Relaxed structures from a DFT study of an adlayer of acac on Al/Sc-terminated Al3Sc(111)

They can include metastable forms and reference structures, such as a clean host or a free molecule. Learned potentials proposed many of the starting structures, and made any amorphous part.

A slab (Al84C5H7O2Sc28), relaxed in rev-vdW-DF2 with the first 56 atoms held:
126
Lattice="15.3199 0 0 -7.66 13.2674 0 0 0 27.5" pbc="T T F"
Sc 0 0 6
Al 7.66 0 6
Al 2.736 0.948 6
Al 10.396 0.948 6
Sc 5.471 1.895 6
Al 13.131 1.895 6
Al 0.547 2.843 6
Al 8.207 2.843 6
Al 3.283 3.791 6
Sc 10.943 3.791 6
Al -1.641 4.738 6
Al 6.019 4.738 6
Sc 1.094 5.686 6
Al 8.754 5.686 6
Al -3.83 6.634 6
Al 3.83 6.634 6
Al -1.094 7.581 6
Sc 6.566 7.581 6
Al 1.641 8.529 6
Al 9.301 8.529 6
Sc -3.283 9.477 6
Al 4.377 9.477 6
Al -0.547 10.424 6
Al 7.113 10.424 6
Al -5.471 11.372 6
Sc 2.189 11.372 6
Al -2.736 12.32 6
Al 4.924 12.32 6
Al 6.019 0.316 8.364
Al 13.678 0.316 8.364
Al 1.094 1.264 8.364
Sc 8.754 1.264 8.364
Al 3.83 2.211 8.364
Al 11.49 2.211 8.364
Sc -1.094 3.159 8.364
Al 6.566 3.159 8.364
Al 1.641 4.107 8.364
Al 9.301 4.107 8.364
Sc 4.377 5.054 8.364
Al 12.037 5.054 8.364
Al -0.547 6.002 8.364
Al 7.113 6.002 8.364
Al 2.189 6.95 8.364
Sc 9.848 6.95 8.364
Al -2.736 7.897 8.364
Al 4.924 7.897 8.364
Sc 0 8.845 8.364
Al 7.66 8.845 8.364
Al -4.924 9.793 8.364
Al 2.736 9.793 8.364
Al -2.189 10.74 8.364
Sc 5.471 10.74 8.364
Al 0.547 11.688 8.364
Al 8.207 11.688 8.364
Sc -4.377 12.636 8.364
Al 3.283 12.636 8.364
Sc 12.022 0.647 10.705
Sc 2.196 2.532 10.725
Sc 7.665 4.425 10.723
Sc -2.179 6.315 10.724
Al -4.377 8.195 10.745
Sc 3.265 8.209 10.705
Al -3.823 11.074 10.742
Al 3.824 11.06 10.75
Sc -1.093 12.006 10.723
Al 4.354 0.601 10.79
Al -0.554 1.604 10.783
Al 7.142 1.578 10.777
Al 9.825 2.508 10.778
Al 4.92 3.51 10.778
Al 12.623 3.474 10.781
Al -0.015 4.396 10.782
Al 2.772 5.364 10.78
Al 10.389 5.412 10.786
Al 5.455 6.303 10.787
Al 0.537 7.288 10.773
Al 8.222 7.256 10.768
Al -1.603 9.154 10.767
Al 5.987 9.169 10.795
Al 1.064 10.088 10.767
Sc 8.719 10.119 10.813
Al 6.532 12.013 10.798
Al -5.999 12.963 10.77
Al 1.619 12.987 10.765
Sc 5.483 1.911 13.067
Sc 10.955 3.786 13.065
Sc 1.104 5.685 13.066
Sc 6.583 7.593 13.144
Al 9.439 8.436 13.092
Sc -3.242 9.472 13.057
Al 4.297 9.516 13.131
Al -5.303 11.42 13.093
Sc 2.15 11.384 13.053
Al 4.84 12.321 13.127
Sc -7.644 13.262 13.142
Al 13.142 1.919 13.244
Al 3.833 6.616 13.248
Al 7.669 0.033 13.259
Al 2.768 0.961 13.258
Al 10.374 0.962 13.263
Al 8.22 2.835 13.265
Al 0.544 2.856 13.266
Al 3.308 3.816 13.26
Al -1.621 4.713 13.258
Al 6.007 4.743 13.261
Al 8.787 5.677 13.261
Al -3.806 6.615 13.286
Al -1.066 7.592 13.268
Al 1.622 8.532 13.255
Al -0.537 10.403 13.252
Al 7.024 10.446 13.274
Al -2.709 12.341 13.283
O 7.022 9.076 14.661
O 7.534 11.72 14.658
C 7.085 9.173 15.984
C 7.554 11.61 15.981
H 1.078 0.077 16.348
H 14.649 0.343 16.447
H 7.552 7.127 16.353
H 5.827 7.519 16.455
C 7.346 10.387 16.616
C 6.838 7.897 16.702
C 7.791 12.889 16.697
H 7.377 10.382 17.704
H 6.925 8.006 17.79
H 7.831 12.759 17.784

A slab (Al84C5H7O2Sc28), relaxed in rev-vdW-DF2 with the first 56 atoms held:
126
Lattice="15.3199 0 0 -7.66 13.2674 0 0 0 27.5" pbc="T T F"
Sc 0 0 6
Al 7.66 0 6
Al 2.736 0.948 6
Al 10.396 0.948 6
Sc 5.471 1.895 6
Al 13.131 1.895 6
Al 0.547 2.843 6
Al 8.207 2.843 6
Al 3.283 3.791 6
Sc 10.943 3.791 6
Al -1.641 4.738 6
Al 6.019 4.738 6
Sc 1.094 5.686 6
Al 8.754 5.686 6
Al -3.83 6.634 6
Al 3.83 6.634 6
Al -1.094 7.581 6
Sc 6.566 7.581 6
Al 1.641 8.529 6
Al 9.301 8.529 6
Sc -3.283 9.477 6
Al 4.377 9.477 6
Al -0.547 10.424 6
Al 7.113 10.424 6
Al -5.471 11.372 6
Sc 2.189 11.372 6
Al -2.736 12.32 6
Al 4.924 12.32 6
Al 6.019 0.316 8.364
Al 13.678 0.316 8.364
Al 1.094 1.264 8.364
Sc 8.754 1.264 8.364
Al 3.83 2.211 8.364
Al 11.49 2.211 8.364
Sc -1.094 3.159 8.364
Al 6.566 3.159 8.364
Al 1.641 4.107 8.364
Al 9.301 4.107 8.364
Sc 4.377 5.054 8.364
Al 12.037 5.054 8.364
Al -0.547 6.002 8.364
Al 7.113 6.002 8.364
Al 2.189 6.95 8.364
Sc 9.848 6.95 8.364
Al -2.736 7.897 8.364
Al 4.924 7.897 8.364
Sc 0 8.845 8.364
Al 7.66 8.845 8.364
Al -4.924 9.793 8.364
Al 2.736 9.793 8.364
Al -2.189 10.74 8.364
Sc 5.471 10.74 8.364
Al 0.547 11.688 8.364
Al 8.207 11.688 8.364
Sc -4.377 12.636 8.364
Al 3.283 12.636 8.364
Sc 12.039 0.633 10.719
Al -0.56 1.626 10.745
Sc 2.193 2.537 10.729
Sc 7.662 4.413 10.701
Sc -2.172 6.306 10.696
Sc 3.277 8.216 10.717
Sc -1.082 12.012 10.698
Al 6.555 12.02 10.722
Al 4.363 0.617 10.773
Al 7.154 1.578 10.774
Al 9.831 2.492 10.764
Al 4.916 3.505 10.775
Al 12.625 3.46 10.765
Al -0.011 4.408 10.774
Al 2.779 5.37 10.784
Al 10.402 5.365 10.756
Al 5.463 6.305 10.793
Al 0.541 7.297 10.775
Al 8.233 7.255 10.815
Al -4.378 8.191 10.821
Al -1.621 9.157 10.789
Al 6.017 9.162 10.774
Al 1.066 10.084 10.784
Sc 8.767 10.109 10.849
Al -3.834 11.08 10.83
Al 3.883 11.05 10.79
Al -5.992 12.974 10.753
Al 1.638 12.974 10.773
Sc -0.029 0.065 13.023
Sc 5.48 1.912 13.06
Sc 10.962 3.734 13.051
Al 8.802 5.57 13.145
Sc 1.103 5.697 13.066
Al 11.539 6.509 13.132
Al 6.967 10.573 13.063
Sc 2.18 11.374 13.065
Al -2.688 12.36 13.14
Al 2.722 0.982 13.241
Al 13.15 1.923 13.246
Al 5.991 4.731 13.225
Al -1.054 7.591 13.231
Sc 6.584 7.588 13.179
Sc -3.298 9.456 13.188
Al 4.358 9.502 13.212
Al 7.67 0.014 13.256
Al 10.373 0.934 13.257
Al 8.215 2.809 13.261
Al 0.528 2.877 13.254
Al 3.3 3.819 13.267
Al -1.619 4.714 13.261
Al 3.83 6.622 13.267
Al 1.624 8.537 13.255
Al -0.529 10.409 13.252
Al -5.434 11.584 13.326
Al 4.896 12.345 13.278
Al 9.367 8.251 13.423
O -4.831 9.135 14.591
O 7.923 8.307 14.675
C -5.284 10.441 15.102
C 7.771 9.34 15.582
C 8.696 10.325 15.72
H -3.259 11.001 15.701
H 5.643 9.103 15.823
C -4.272 10.927 16.133
C 6.554 9.209 16.439
H 8.45 11.113 16.437
H -4.543 11.931 16.493
H -4.232 10.238 16.995
H 6.634 8.302 17.06
H 6.433 10.08 17.096

A slab (Al84C5H7O2Sc28), relaxed in rev-vdW-DF2 with the first 56 atoms held:
126
Lattice="15.3199 0 0 -7.66 13.2674 0 0 0 27.5" pbc="T T F"
Sc 0 0 6
Al 7.66 0 6
Al 2.736 0.948 6
Al 10.396 0.948 6
Sc 5.471 1.895 6
Al 13.131 1.895 6
Al 0.547 2.843 6
Al 8.207 2.843 6
Al 3.283 3.791 6
Sc 10.943 3.791 6
Al -1.641 4.738 6
Al 6.019 4.738 6
Sc 1.094 5.686 6
Al 8.754 5.686 6
Al -3.83 6.634 6
Al 3.83 6.634 6
Al -1.094 7.581 6
Sc 6.566 7.581 6
Al 1.641 8.529 6
Al 9.301 8.529 6
Sc -3.283 9.477 6
Al 4.377 9.477 6
Al -0.547 10.424 6
Al 7.113 10.424 6
Al -5.471 11.372 6
Sc 2.189 11.372 6
Al -2.736 12.32 6
Al 4.924 12.32 6
Al 6.019 0.316 8.364
Al 13.678 0.316 8.364
Al 1.094 1.264 8.364
Sc 8.754 1.264 8.364
Al 3.83 2.211 8.364
Al 11.49 2.211 8.364
Sc -1.094 3.159 8.364
Al 6.566 3.159 8.364
Al 1.641 4.107 8.364
Al 9.301 4.107 8.364
Sc 4.377 5.054 8.364
Al 12.037 5.054 8.364
Al -0.547 6.002 8.364
Al 7.113 6.002 8.364
Al 2.189 6.95 8.364
Sc 9.848 6.95 8.364
Al -2.736 7.897 8.364
Al 4.924 7.897 8.364
Sc 0 8.845 8.364
Al 7.66 8.845 8.364
Al -4.924 9.793 8.364
Al 2.736 9.793 8.364
Al -2.189 10.74 8.364
Sc 5.471 10.74 8.364
Al 0.547 11.688 8.364
Al 8.207 11.688 8.364
Sc -4.377 12.636 8.364
Al 3.283 12.636 8.364
Sc 12.045 0.62 10.74
Sc 2.193 2.531 10.735
Sc 7.665 4.427 10.724
Sc -2.17 6.302 10.691
Sc 3.269 8.21 10.708
Sc -1.081 12.016 10.699
Al 6.566 12.017 10.713
Al 4.367 0.621 10.768
Al -0.558 1.622 10.751
Al 7.155 1.584 10.776
Al 9.834 2.5 10.768
Al 4.915 3.508 10.778
Al 12.622 3.455 10.772
Al -0.013 4.4 10.774
Al 2.77 5.364 10.784
Al 10.394 5.378 10.764
Al 5.453 6.306 10.786
Al 0.535 7.296 10.777
Al 8.213 7.263 10.785
Al -4.375 8.191 10.816
Al -1.629 9.158 10.794
Al 6.019 9.183 10.8
Al 1.058 10.081 10.78
Sc 8.784 10.121 10.791
Al 3.867 11.045 10.781
Al -3.828 11.086 10.828
Al -5.989 12.971 10.752
Al 1.639 12.98 10.774
Sc 15.296 0.031 13.022
Sc 5.478 1.914 13.06
Sc 10.948 3.747 13.057
Sc 1.093 5.689 13.067
Al 11.536 6.504 13.128
Sc 6.535 7.581 13.135
Al 7.051 10.509 13.087
Sc 2.17 11.377 13.06
Al -2.701 12.369 13.126
Al 2.723 0.952 13.242
Al 8.774 5.659 13.226
Al -1.07 7.589 13.232
Al 1.608 8.534 13.249
Sc -3.317 9.458 13.197
Al 4.313 9.497 13.186
Al -0.535 10.41 13.233
Al 7.667 0.023 13.257
Al 10.378 0.939 13.27
Al 13.145 1.912 13.267
Al 8.212 2.826 13.26
Al 0.528 2.86 13.266
Al 3.292 3.813 13.271
Al -1.622 4.702 13.26
Al 5.991 4.736 13.258
Al 3.816 6.618 13.266
Al 9.303 8.352 13.256
Al 4.923 12.28 13.281
Al -5.449 11.551 13.386
O 7.7 9.026 14.324
O -4.884 8.998 14.547
C -5.163 10.33 15.138
H -3.019 10.675 15.511
C 7.8 9.572 15.62
C 8.912 10.257 15.945
H 5.686 9.684 15.984
C -3.989 10.678 16.046
C 6.608 9.325 16.476
H -4.11 11.693 16.453
H 6.479 8.243 16.655
H -3.915 9.959 16.881
H 8.927 10.745 16.923
H 6.713 9.828 17.445

A slab (Al84C5H7O2Sc28), relaxed in rev-vdW-DF2 with the first 56 atoms held:
126
Lattice="15.3199 0 0 -7.66 13.2674 0 0 0 27.5" pbc="T T F"
Sc 0 0 6
Al 7.66 0 6
Al 2.736 0.948 6
Al 10.396 0.948 6
Sc 5.471 1.895 6
Al 13.131 1.895 6
Al 0.547 2.843 6
Al 8.207 2.843 6
Al 3.283 3.791 6
Sc 10.943 3.791 6
Al -1.641 4.738 6
Al 6.019 4.738 6
Sc 1.094 5.686 6
Al 8.754 5.686 6
Al -3.83 6.634 6
Al 3.83 6.634 6
Al -1.094 7.581 6
Sc 6.566 7.581 6
Al 1.641 8.529 6
Al 9.301 8.529 6
Sc -3.283 9.477 6
Al 4.377 9.477 6
Al -0.547 10.424 6
Al 7.113 10.424 6
Al -5.471 11.372 6
Sc 2.189 11.372 6
Al -2.736 12.32 6
Al 4.924 12.32 6
Al 6.019 0.316 8.364
Al 13.678 0.316 8.364
Al 1.094 1.264 8.364
Sc 8.754 1.264 8.364
Al 3.83 2.211 8.364
Al 11.49 2.211 8.364
Sc -1.094 3.159 8.364
Al 6.566 3.159 8.364
Al 1.641 4.107 8.364
Al 9.301 4.107 8.364
Sc 4.377 5.054 8.364
Al 12.037 5.054 8.364
Al -0.547 6.002 8.364
Al 7.113 6.002 8.364
Al 2.189 6.95 8.364
Sc 9.848 6.95 8.364
Al -2.736 7.897 8.364
Al 4.924 7.897 8.364
Sc 0 8.845 8.364
Al 7.66 8.845 8.364
Al -4.924 9.793 8.364
Al 2.736 9.793 8.364
Al -2.189 10.74 8.364
Sc 5.471 10.74 8.364
Al 0.547 11.688 8.364
Al 8.207 11.688 8.364
Sc -4.377 12.636 8.364
Al 3.283 12.636 8.364
Sc 12.035 0.621 10.703
Al -0.538 1.569 10.741
Sc 2.199 2.513 10.701
Sc 7.654 4.429 10.727
Al -4.383 8.213 10.735
Sc 3.293 8.22 10.703
Al -1.623 9.18 10.734
Sc 8.76 10.107 10.723
Al -3.843 11.099 10.748
Sc -1.091 12.006 10.742
Al 4.365 0.616 10.776
Al 7.153 1.58 10.785
Al 9.835 2.516 10.782
Al 4.912 3.509 10.775
Al 12.62 3.457 10.816
Al 0.013 4.401 10.794
Al 2.735 5.37 10.802
Al 10.397 5.378 10.772
Sc -2.159 6.297 10.838
Al 5.436 6.291 10.788
Al 0.536 7.31 10.835
Al 8.261 7.258 10.792
Al 6.017 9.183 10.773
Al 1.087 10.108 10.752
Al 3.876 11.052 10.771
Al 6.551 11.967 10.765
Al -5.979 12.936 10.764
Al 1.628 12.986 10.768
Sc -3.312 9.544 13.03
Sc 7.682 13.219 13.046
Al 13.202 1.775 13.108
Sc 5.475 1.91 13.068
Al 0.553 2.752 13.128
Al 11.376 6.783 13.08
Sc 6.557 7.584 13.065
Al 1.739 8.647 13.138
Sc 2.201 11.406 13.05
Al 10.361 0.946 13.216
Al 3.315 3.802 13.201
Sc 10.954 3.793 13.157
Sc 0.998 5.707 13.234
Al 8.74 5.713 13.246
Al 3.836 6.621 13.244
Al -0.536 10.424 13.24
Al 7.667 0.031 13.272
Al 2.746 0.939 13.266
Al 8.202 2.833 13.27
Al 5.989 4.752 13.26
Al -1.159 7.759 13.251
Al 9.277 8.546 13.289
Al 4.406 9.507 13.272
Al 7.098 10.418 13.259
Al -5.452 11.405 13.256
Al 4.937 12.293 13.264
Al -2.752 12.359 13.267
Al -1.561 4.571 13.369
O -0.114 7 14.574
O 12.323 4.305 14.659
C -0.577 5.694 15.049
H 1.535 5.001 15.342
C -2.913 5.132 15.747
C 0.566 5.126 15.889
C -1.79 5.857 15.905
H 10.313 5.432 16.067
H 0.307 4.133 16.279
C 11.212 5.135 16.636
H 0.79 5.812 16.725
H -1.706 6.554 16.746
H 11.029 4.122 17.028
H 11.348 5.826 17.477

A slab (Al84C5H7O2Sc28), relaxed in rev-vdW-DF2 with the first 56 atoms held:
126
Lattice="15.3199 0 0 -7.66 13.2674 0 0 0 27.5" pbc="T T F"
Sc 0 0 6
Al 7.66 0 6
Al 2.736 0.948 6
Al 10.396 0.948 6
Sc 5.471 1.895 6
Al 13.131 1.895 6
Al 0.547 2.843 6
Al 8.207 2.843 6
Al 3.283 3.791 6
Sc 10.943 3.791 6
Al -1.641 4.738 6
Al 6.019 4.738 6
Sc 1.094 5.686 6
Al 8.754 5.686 6
Al -3.83 6.634 6
Al 3.83 6.634 6
Al -1.094 7.581 6
Sc 6.566 7.581 6
Al 1.641 8.529 6
Al 9.301 8.529 6
Sc -3.283 9.477 6
Al 4.377 9.477 6
Al -0.547 10.424 6
Al 7.113 10.424 6
Al -5.471 11.372 6
Sc 2.189 11.372 6
Al -2.736 12.32 6
Al 4.924 12.32 6
Al 6.019 0.316 8.364
Al 13.678 0.316 8.364
Al 1.094 1.264 8.364
Sc 8.754 1.264 8.364
Al 3.83 2.211 8.364
Al 11.49 2.211 8.364
Sc -1.094 3.159 8.364
Al 6.566 3.159 8.364
Al 1.641 4.107 8.364
Al 9.301 4.107 8.364
Sc 4.377 5.054 8.364
Al 12.037 5.054 8.364
Al -0.547 6.002 8.364
Al 7.113 6.002 8.364
Al 2.189 6.95 8.364
Sc 9.848 6.95 8.364
Al -2.736 7.897 8.364
Al 4.924 7.897 8.364
Sc 0 8.845 8.364
Al 7.66 8.845 8.364
Al -4.924 9.793 8.364
Al 2.736 9.793 8.364
Al -2.189 10.74 8.364
Sc 5.471 10.74 8.364
Al 0.547 11.688 8.364
Al 8.207 11.688 8.364
Sc -4.377 12.636 8.364
Al 3.283 12.636 8.364
Sc 2.193 2.535 10.72
Sc 7.647 4.429 10.697
Sc -2.18 6.352 10.681
Sc 3.294 8.227 10.743
Sc 8.77 10.098 10.699
Al 3.838 11.05 10.725
Sc -1.088 12.014 10.745
Al 1.633 12.96 10.736
Al 4.351 0.604 10.777
Sc 12.044 0.652 10.808
Al -0.527 1.591 10.786
Al 7.128 1.581 10.76
Al 9.824 2.498 10.848
Al 4.904 3.507 10.766
Al 12.604 3.494 10.819
Al -0.01 4.412 10.764
Al 2.77 5.376 10.773
Al 10.396 5.371 10.799
Al 5.446 6.297 10.771
Al 8.255 7.245 10.775
Al 0.551 7.309 10.77
Al -4.397 8.185 10.781
Al -1.606 9.169 10.778
Al 6.02 9.172 10.755
Al 1.068 10.079 10.753
Al -3.834 11.088 10.78
Al 6.544 11.976 10.827
Al -5.996 12.944 10.791
Sc 2.171 11.34 13.024
Sc 5.441 1.89 13.055
Al 8.081 2.862 13.14
Al -1.581 4.832 13.075
Sc 1.12 5.709 13.057
Sc 6.569 7.55 13.055
Sc -3.28 9.481 13.069
Al 7.158 10.289 13.126
Al 7.682 0.03 13.248
Al 13.315 2.099 13.25
Al 0.593 2.854 13.234
Sc 10.931 3.742 13.236
Al 8.765 5.702 13.236
Al -3.843 6.662 13.209
Al 4.417 9.511 13.25
Al -5.443 11.371 13.242
Al 4.854 12.236 13.173
Sc 7.648 13.234 13.175
Al 2.746 0.919 13.254
Al 10.303 0.85 13.297
Al 3.29 3.815 13.262
Al 5.98 4.739 13.26
Al 3.834 6.631 13.272
Al -1.076 7.613 13.254
Al 1.621 8.531 13.272
Al 9.323 8.488 13.255
Al -0.549 10.403 13.274
Al -2.752 12.321 13.274
O 6.058 12.927 14.512
O 10.749 2.107 14.575
C 12.179 2.155 15.044
H 11.983 4.359 15.331
C 5.503 13.174 15.753
C 12.27 3.435 15.88
C 12.43 1.01 15.972
H -2.016 3.602 16.218
H 5.372 11.129 16.372
C 5.764 12.09 16.745
H 11.605 3.366 16.759
H 6.849 11.96 16.889
H 11.982 1.105 16.97
H 5.298 12.317 17.712

A slab (Al84C10H14O4Sc28), relaxed in rev-vdW-DF2 with the first 56 atoms held:
140
Lattice="15.3199 0 0 -7.66 13.2674 0 0 0 27.5" pbc="T T F"
Sc 0 0 6
Al 7.66 0 6
Al 2.736 0.948 6
Al 10.396 0.948 6
Sc 5.471 1.895 6
Al 13.131 1.895 6
Al 0.547 2.843 6
Al 8.207 2.843 6
Al 3.283 3.791 6
Sc 10.943 3.791 6
Al -1.641 4.738 6
Al 6.019 4.738 6
Sc 1.094 5.686 6
Al 8.754 5.686 6
Al -3.83 6.634 6
Al 3.83 6.634 6
Al -1.094 7.581 6
Sc 6.566 7.581 6
Al 1.641 8.529 6
Al 9.301 8.529 6
Sc -3.283 9.477 6
Al 4.377 9.477 6
Al -0.547 10.424 6
Al 7.113 10.424 6
Al -5.471 11.372 6
Sc 2.189 11.372 6
Al -2.736 12.32 6
Al 4.924 12.32 6
Al 6.019 0.316 8.364
Al 13.678 0.316 8.364
Al 1.094 1.264 8.364
Sc 8.754 1.264 8.364
Al 3.83 2.211 8.364
Al 11.49 2.211 8.364
Sc -1.094 3.159 8.364
Al 6.566 3.159 8.364
Al 1.641 4.107 8.364
Al 9.301 4.107 8.364
Sc 4.377 5.054 8.364
Al 12.037 5.054 8.364
Al -0.547 6.002 8.364
Al 7.113 6.002 8.364
Al 2.189 6.95 8.364
Sc 9.848 6.95 8.364
Al -2.736 7.897 8.364
Al 4.924 7.897 8.364
Sc 0 8.845 8.364
Al 7.66 8.845 8.364
Al -4.924 9.793 8.364
Al 2.736 9.793 8.364
Al -2.189 10.74 8.364
Sc 5.471 10.74 8.364
Al 0.547 11.688 8.364
Al 8.207 11.688 8.364
Sc -4.377 12.636 8.364
Al 3.283 12.636 8.364
Sc 12.017 0.646 10.711
Sc 7.672 4.429 10.703
Sc -2.186 6.319 10.702
Al 8.24 7.26 10.745
Al -4.374 8.2 10.742
Sc 3.27 8.229 10.673
Al 3.814 11.064 10.74
Sc -1.097 12.003 10.718
Al -6.029 12.948 10.722
Al 4.369 0.624 10.785
Al -0.57 1.582 10.764
Al 7.128 1.581 10.791
Sc 2.19 2.547 10.838
Al 9.826 2.505 10.778
Al 4.928 3.503 10.815
Al 12.617 3.473 10.774
Al -0.01 4.405 10.828
Al 2.767 5.38 10.818
Al 10.387 5.414 10.779
Al 5.48 6.327 10.754
Al 0.545 7.285 10.777
Al -1.598 9.15 10.768
Al 5.992 9.181 10.771
Al 1.06 10.091 10.764
Sc 8.715 10.116 10.81
Al -3.836 11.094 10.761
Al 6.52 11.998 10.771
Al 1.611 12.993 10.766
Al 2.686 0.777 13.047
Sc 10.946 3.781 13.059
Al -1.669 4.742 13.136
Al 3.926 6.737 13.114
Sc 6.634 7.626 13.095
Al 9.452 8.435 13.095
Sc -3.235 9.455 13.055
Al 4.296 9.532 13.118
Al -5.326 11.346 13.129
Sc 2.139 11.389 13.05
Al 4.819 12.304 13.119
Sc 7.631 13.181 13.123
Sc 5.464 1.918 13.183
Al 13.125 1.88 13.237
Al 8.234 2.835 13.24
Al 6.092 4.832 13.153
Sc 1.134 5.698 13.167
Al 1.621 8.563 13.227
Al -2.718 12.304 13.237
Al 7.661 0.022 13.27
Al 10.366 0.957 13.276
Al 8.801 5.677 13.262
Al -3.799 6.61 13.291
Al -1.072 7.601 13.258
Al -0.539 10.406 13.252
Al 7.016 10.42 13.273
Al 0.407 2.75 13.404
Al 3.473 3.976 13.394
O 4.119 2.669 14.641
O 2.19 4.567 14.586
O 7.004 9.045 14.665
O 7.469 11.69 14.683
C 1.292 3.548 15.17
H -0.231 5.048 15.641
C 3.379 2.172 15.693
C 2.091 2.535 15.898
H 4.545 0.391 15.981
C 7.026 9.127 15.988
C 7.46 11.566 16.004
C 0.351 4.252 16.139
H 7.512 7.084 16.35
H 14.597 0.317 16.445
H 5.782 7.452 16.418
H -6.642 13.251 16.427
C 4.151 1.241 16.569
H -0.377 3.537 16.555
C 7.249 10.341 16.633
C 6.782 7.842 16.69
C 7.7 12.836 16.734
H 1.591 2.071 16.751
H 5.019 1.761 17.005
H 0.919 4.707 16.971
H 3.528 0.849 17.385
H 7.255 10.335 17.722
H 6.844 7.944 17.78
H 7.685 12.704 17.822

A slab (Al84C10H14O4Sc28), relaxed in rev-vdW-DF2 with the first 56 atoms held:
140
Lattice="15.3199 0 0 -7.66 13.2674 0 0 0 27.5" pbc="T T F"
Sc 0 0 6
Al 7.66 0 6
Al 2.736 0.948 6
Al 10.396 0.948 6
Sc 5.471 1.895 6
Al 13.131 1.895 6
Al 0.547 2.843 6
Al 8.207 2.843 6
Al 3.283 3.791 6
Sc 10.943 3.791 6
Al -1.641 4.738 6
Al 6.019 4.738 6
Sc 1.094 5.686 6
Al 8.754 5.686 6
Al -3.83 6.634 6
Al 3.83 6.634 6
Al -1.094 7.581 6
Sc 6.566 7.581 6
Al 1.641 8.529 6
Al 9.301 8.529 6
Sc -3.283 9.477 6
Al 4.377 9.477 6
Al -0.547 10.424 6
Al 7.113 10.424 6
Al -5.471 11.372 6
Sc 2.189 11.372 6
Al -2.736 12.32 6
Al 4.924 12.32 6
Al 6.019 0.316 8.364
Al 13.678 0.316 8.364
Al 1.094 1.264 8.364
Sc 8.754 1.264 8.364
Al 3.83 2.211 8.364
Al 11.49 2.211 8.364
Sc -1.094 3.159 8.364
Al 6.566 3.159 8.364
Al 1.641 4.107 8.364
Al 9.301 4.107 8.364
Sc 4.377 5.054 8.364
Al 12.037 5.054 8.364
Al -0.547 6.002 8.364
Al 7.113 6.002 8.364
Al 2.189 6.95 8.364
Sc 9.848 6.95 8.364
Al -2.736 7.897 8.364
Al 4.924 7.897 8.364
Sc 0 8.845 8.364
Al 7.66 8.845 8.364
Al -4.924 9.793 8.364
Al 2.736 9.793 8.364
Al -2.189 10.74 8.364
Sc 5.471 10.74 8.364
Al 0.547 11.688 8.364
Al 8.207 11.688 8.364
Sc -4.377 12.636 8.364
Al 3.283 12.636 8.364
Al 4.359 0.616 10.749
Sc 12.031 0.626 10.719
Al 7.101 1.562 10.734
Sc -2.18 6.333 10.678
Sc 3.282 8.234 10.68
Sc 8.761 10.127 10.701
Sc -1.091 12.002 10.711
Al 6.529 11.968 10.744
Al -6.026 12.94 10.717
Al -0.584 1.594 10.753
Sc 2.171 2.537 10.844
Al 9.858 2.52 10.762
Al 4.909 3.478 10.795
Al 12.599 3.478 10.784
Al -0.021 4.407 10.825
Sc 7.682 4.434 10.824
Al 2.749 5.382 10.8
Al 10.398 5.409 10.811
Al 5.5 6.347 10.781
Al 0.54 7.295 10.774
Al 8.252 7.284 10.804
Al -4.368 8.228 10.758
Al -1.589 9.162 10.767
Al 6.025 9.194 10.774
Al 1.079 10.097 10.774
Al 3.86 11.05 10.776
Al -3.843 11.111 10.769
Al 1.618 13 10.785
Al 3.884 6.734 13.049
Sc -3.235 9.521 13.048
Sc 7.611 13.212 13.017
Al 2.661 0.756 13.07
Sc 5.411 1.847 13.141
Al 8.179 2.653 13.062
Al -1.677 4.755 13.126
Al 5.944 4.78 13.116
Al -3.732 6.737 13.141
Sc 2.186 11.37 13.063
Al 10.381 0.929 13.206
Al 13.106 1.868 13.244
Sc 10.913 3.81 13.157
Sc 1.103 5.701 13.167
Sc 6.64 7.637 13.172
Al 1.637 8.562 13.23
Al 9.401 8.619 13.15
Al 7.084 10.457 13.229
Al -2.754 12.301 13.193
Al 4.908 12.288 13.249
Al 0.351 2.76 13.348
Al 3.395 3.928 13.327
Al -1.073 7.63 13.255
Al 4.382 9.514 13.255
Al -0.52 10.419 13.251
Al -5.48 11.36 13.281
Al -0.004 13.235 13.272
Al 8.952 5.901 13.43
O 4.207 2.77 14.64
O 2.145 4.519 14.557
O 7.54 6.326 14.562
O 9.682 4.675 14.694
C 6.699 5.195 15.021
C 1.281 3.458 15.114
C 8.868 3.91 15.507
C 3.424 2.128 15.588
C 7.524 4.112 15.594
C 2.104 2.401 15.747
H -0.254 4.893 15.707
H 5.094 6.528 15.652
H 4.741 0.439 15.839
H 10.322 2.338 15.793
C 0.358 4.089 16.15
C 5.713 5.711 16.059
H 6.984 3.425 16.252
C 9.617 2.954 16.38
H 5.027 4.906 16.366
C 4.191 1.179 16.451
H 1.581 1.794 16.491
H -0.337 3.336 16.552
H 8.934 2.283 16.917
H 4.94 1.731 17.045
H 0.943 4.515 16.985
H 6.245 6.088 16.951
H 3.529 0.639 17.138
H 10.212 3.52 17.116
